Computed properties of AgHgInS3 (Cm)

This crystal was derived from AgCdInS3 (Cm; itself a constructed crystal) by replacing Cd by Hg.

r2SCAN: meta-GGA DFT (our DFT code), gave the structure
HSE06: hybrid DFT (VASP), at the r2SCAN geometry
PBEsol: plane-wave DFT (our DFT code), relaxed for itself
HISS+SOC: hybrid DFT (our DFT code), relaxed for itself

Computing times, on virtual CPUs of a shared AMD EPYC server
Method | k-points | One run
r2SCAN (our DFT code) | 6×5×6 | 69 s on 1 CPU
PBEsol (our DFT code) | 6×5×6 | 45 s on 1 CPU
MS2 (GPAW) | 6×5×6 | not given
SCAN+rVV10 (VASP) | 6×5×6 | not given
HSE06 (VASP) | 4×3×4 | not given
HISS+SOC (our DFT code) | 4×3×4 | 3.4 min on 4 CPUs
One run is the wall time to compute the 6-atom cell from scratch, at fixed geometry with those k-points, plus any analysis of its bands, orbitals and charges, which differs between methods. Semilocal runs correct the energies, forces and stresses of HISS+SOC (our DFT code) for a coarse k-mesh, and a single run's time leaves them out.

The formation energy's elemental references include the S8 molecule. HISS is a doubly range-separated hybrid on PBE, with exact exchange only at middle range.

The crystal is monoclinic, Cm (No. 8), with a = 13.718 Å, b = 4.099 Å, c = 5.929 Å, β = 115.3°. Its sites are S 2a (0.1659, 0, 0.434), 2a (0.5012, 0, 0.757), 2a (0.8278, 0, 0.073); Ag 2a (0.0012, 0, 0.011); Hg 2a (0.3411, 0, 0.344); In 2a (0.6618, 0, 0.678). In has 4 S at 2.44 to 2.52 Å; Ag has 4 S at 2.54 to 2.56 Å; Hg has 4 S at 2.50 to 2.67 Å.

Property | Method and value
Band gap (eV) | r2SCAN gives 0.18, HSE06 gives 0.85, PBEsol gives 0.00, HISS+SOC gives 1.35
Formation energy (eV/atom) | r2SCAN gives −0.460, PBEsol gives −0.349
Volume per atom (Å³) | r2SCAN gives 25.12, PBEsol gives 24.39, HISS+SOC gives 24.72
Bulk modulus (GPa) | PBEsol gives 61
Harmonic-mean electron mass (m_e) | HISS+SOC gives 0.155
Shear modulus (GPa) | PBEsol gives 16
Debye temperature from elasticity (K) | PBEsol gives 189
Highest TO phonon at Γ (cm⁻¹) | r2SCAN gives 326, PBEsol gives 320

The r2SCAN gap is so narrow that the bands may be crossed or inverted.

At 0 K, r2SCAN finds no imaginary vibration at the zone centre.